Relaxed structures from a DFT study of cyclo[CH(SiCl2)CHCHCHCH] adsorbed on Ni-terminated δ-Ni2Si(100) (axes b < a < c)

They can include metastable forms and reference structures, such as a clean host or a free molecule. Learned potentials proposed many of the starting structures, and made any amorphous part.

A slab (C5Cl2H5Ni48Si25), relaxed in rev-vdW-DF2 with the first 32 atoms held:
85
Lattice="10.2355 0 0 -0.551 10.2207 0 0 0 22.5" pbc="T T F"
Ni 0.311 1.679 6
Ni 7.85 4.234 6
Ni 5.154 6.789 6
Ni 2.457 9.344 6
Ni 4.737 0.949 6.646
Ni 2.041 3.504 6.646
Ni 9.58 6.059 6.646
Ni 6.883 8.614 6.646
Si 9.008 0.055 6.872
Si 6.311 2.61 6.872
Si 3.615 5.165 6.872
Si 0.918 7.72 6.872
Si 2.542 1.332 7.232
Si -0.155 3.887 7.232
Si 7.384 6.443 7.232
Si 4.687 8.998 7.232
Ni 8.507 2.226 7.459
Ni 5.81 4.782 7.459
Ni 3.114 7.337 7.459
Ni 0.417 9.892 7.459
Ni 6.777 0.401 8.104
Ni 4.081 2.956 8.104
Ni 1.384 5.511 8.104
Ni 8.923 8.067 8.104
Ni 0.762 2.154 8.508
Ni 8.3 4.709 8.508
Ni 5.604 7.264 8.508
Ni 2.907 9.819 8.508
Ni 9.268 0.329 9.154
Ni 6.571 2.884 9.154
Ni 3.874 5.439 9.154
Ni 1.178 7.994 9.154
Si 2.311 3.767 9.315
Si 9.834 6.332 9.302
Si 7.134 8.894 9.341
Si 4.996 1.216 9.354
Si 0.662 10.154 9.718
Si 8.742 2.473 9.786
Si 6.052 5.035 9.787
Si 3.342 7.592 9.77
Ni 2.782 1.573 9.936
Ni 0.094 4.139 9.888
Ni 7.633 6.709 9.932
Ni 4.915 9.238 9.953
Ni 7.167 0.87 10.517
Ni 4.527 3.383 10.524
Ni 1.838 5.947 10.582
Ni 9.378 8.6 10.635
Ni 7.919 4.302 11.038
Ni 0.349 1.617 11.076
Ni 5.133 6.819 11.066
Ni 2.377 9.348 11.076
Ni 2.004 3.47 11.534
Ni 9.589 6.052 11.533
Ni 4.691 0.886 11.588
Ni 6.875 8.554 11.573
Si 0.855 7.702 12.011
Si 8.947 0.006 12.065
Si 3.581 5.088 12.118
Ni 8.462 2.214 12.204
Si -0.171 3.859 12.193
Ni 5.819 4.734 12.216
Si 2.516 1.308 12.254
Si 6.222 2.505 12.289
Si 7.399 6.421 12.269
Si 4.659 8.947 12.292
Ni 3.05 7.299 12.379
Ni 0.411 9.909 12.688
Ni 6.756 0.335 12.854
Ni 4.032 2.928 12.861
Ni 1.366 5.459 12.972
Ni 8.947 8.006 13.029
Si 2.311 7.126 14.483
C -0.406 10.127 14.646
H 10.053 0.945 14.702
C 0.929 9.687 14.746
C 8.929 8.977 14.848
H 2.324 0.124 14.957
C 9.716 7.822 15.014
H 7.874 9.073 15.107
C 0.93 8.242 15.188
Cl 1.524 5.187 15.251
H 9.349 6.877 15.413
Cl 3.946 7.395 15.779
H 1.143 8.231 16.28

A slab (C5Cl2H5Ni48Si25), relaxed in rev-vdW-DF2 with the first 32 atoms held:
85
Lattice="10.2355 0 0 -0.551 10.2207 0 0 0 22.5" pbc="T T F"
Ni 0.311 1.679 6
Ni 7.85 4.234 6
Ni 5.154 6.789 6
Ni 2.457 9.344 6
Ni 4.737 0.949 6.646
Ni 2.041 3.504 6.646
Ni 9.58 6.059 6.646
Ni 6.883 8.614 6.646
Si 9.008 0.055 6.872
Si 6.311 2.61 6.872
Si 3.615 5.165 6.872
Si 0.918 7.72 6.872
Si 2.542 1.332 7.232
Si -0.155 3.887 7.232
Si 7.384 6.443 7.232
Si 4.687 8.998 7.232
Ni 8.507 2.226 7.459
Ni 5.81 4.782 7.459
Ni 3.114 7.337 7.459
Ni 0.417 9.892 7.459
Ni 6.777 0.401 8.104
Ni 4.081 2.956 8.104
Ni 1.384 5.511 8.104
Ni 8.923 8.067 8.104
Ni 0.762 2.154 8.508
Ni 8.3 4.709 8.508
Ni 5.604 7.264 8.508
Ni 2.907 9.819 8.508
Ni 9.268 0.329 9.154
Ni 6.571 2.884 9.154
Ni 3.874 5.439 9.154
Ni 1.178 7.994 9.154
Si 5.002 1.222 9.341
Si 2.309 3.788 9.342
Si 9.838 6.338 9.341
Si 7.133 8.879 9.307
Si 8.763 2.497 9.706
Si 0.673 10.162 9.706
Si 6.052 5.015 9.798
Si 3.333 7.591 9.798
Ni 2.787 1.594 9.917
Ni 0.093 4.146 9.917
Ni 7.628 6.691 9.931
Ni 4.922 9.255 9.931
Ni 7.229 0.965 10.572
Ni 4.498 3.382 10.594
Ni 1.787 5.951 10.594
Ni 9.462 8.548 10.572
Ni 0.272 1.638 11.011
Ni 5.179 6.816 11.05
Ni 7.886 4.12 11.104
Ni 2.342 9.374 11.104
Ni 6.843 8.572 11.525
Ni 4.734 0.915 11.583
Ni 1.964 3.423 11.59
Ni 9.547 6.054 11.583
Si 8.404 10.219 11.875
Si 3.589 5.138 12.034
Si 2.533 1.235 12.184
Si 6.293 2.517 12.228
Si 9.984 3.874 12.184
Ni 5.805 4.737 12.236
Ni 3.07 7.329 12.236
Si 0.827 7.697 12.228
Si 7.37 6.43 12.273
Si 4.676 8.983 12.273
Ni 8.592 2.143 12.684
Ni 0.329 9.972 12.684
Ni 6.815 0.324 12.893
Ni 8.844 8.1 12.892
Ni 3.974 2.928 12.975
Ni 1.361 5.404 12.975
Si 1.928 3.385 14.017
C 8.859 0.987 14.436
C 9.396 10.177 14.435
C 0.972 0.628 14.551
C 9.463 2.282 14.551
C 0.716 2.106 14.798
H 7.888 0.746 14.899
H 9.208 9.194 14.898
H 1.84 0.157 15.019
H 8.945 3.123 15.019
Cl 3.767 2.95 15.262
Cl 1.395 5.197 15.262
H 0.886 2.284 15.882

A slab (C5Cl2H5Ni48Si25), relaxed in rev-vdW-DF2 with the first 32 atoms held:
85
Lattice="10.2355 0 0 -0.551 10.2207 0 0 0 22.5" pbc="T T F"
Ni 0.311 1.679 6
Ni 7.85 4.234 6
Ni 5.154 6.789 6
Ni 2.457 9.344 6
Ni 4.737 0.949 6.646
Ni 2.041 3.504 6.646
Ni 9.58 6.059 6.646
Ni 6.883 8.614 6.646
Si 9.008 0.055 6.872
Si 6.311 2.61 6.872
Si 3.615 5.165 6.872
Si 0.918 7.72 6.872
Si 2.542 1.332 7.232
Si -0.155 3.887 7.232
Si 7.384 6.443 7.232
Si 4.687 8.998 7.232
Ni 8.507 2.226 7.459
Ni 5.81 4.782 7.459
Ni 3.114 7.337 7.459
Ni 0.417 9.892 7.459
Ni 6.777 0.401 8.104
Ni 4.081 2.956 8.104
Ni 1.384 5.511 8.104
Ni 8.923 8.067 8.104
Ni 0.762 2.154 8.508
Ni 8.3 4.709 8.508
Ni 5.604 7.264 8.508
Ni 2.907 9.819 8.508
Ni 9.268 0.329 9.154
Ni 6.571 2.884 9.154
Ni 3.874 5.439 9.154
Ni 1.178 7.994 9.154
Si 4.988 1.213 9.307
Si 2.305 3.777 9.341
Si 9.848 6.343 9.343
Si 7.142 8.893 9.342
Si 8.763 2.497 9.706
Si 6.066 5.053 9.706
Si 3.355 7.57 9.798
Si 0.636 10.146 9.798
Ni 2.776 1.589 9.931
Ni 0.091 4.149 9.917
Ni 7.632 6.701 9.918
Ni 4.931 9.246 9.932
Ni 7.317 0.882 10.572
Ni 4.531 3.52 10.571
Ni 1.801 5.937 10.594
Ni 9.326 8.506 10.594
Ni 7.811 4.192 11.01
Ni 2.482 9.37 11.05
Ni 0.195 1.707 11.104
Ni 5.188 6.677 11.103
Ni 4.697 0.906 11.525
Ni 2.036 3.47 11.583
Ni 9.502 5.978 11.59
Ni 6.85 8.609 11.584
Si 6.258 2.553 11.873
Si 0.892 7.693 12.035
Si 8.916 0.031 12.23
Si -0.164 3.788 12.183
Si 3.595 5.072 12.227
Si 7.286 6.429 12.184
Ni 3.107 7.292 12.237
Ni 0.373 9.883 12.237
Si 2.529 1.318 12.273
Si 4.674 8.985 12.273
Ni 8.417 2.305 12.683
Ni 5.893 4.698 12.68
Ni 6.697 0.435 12.893
Ni 4.119 2.88 12.893
Ni 1.275 5.482 12.975
Ni 8.9 7.957 12.976
Si 9.462 5.936 14.018
C 7.244 2.505 14.431
C 6.156 3.536 14.432
C 8.504 3.178 14.549
C 6.759 4.831 14.55
C 8.248 4.656 14.798
H 7.055 1.524 14.896
H 5.185 3.295 14.895
H 9.372 2.707 15.018
H 6.241 5.671 15.018
Cl 1.066 5.498 15.262
Cl 8.929 7.747 15.264
H 8.416 4.833 15.881
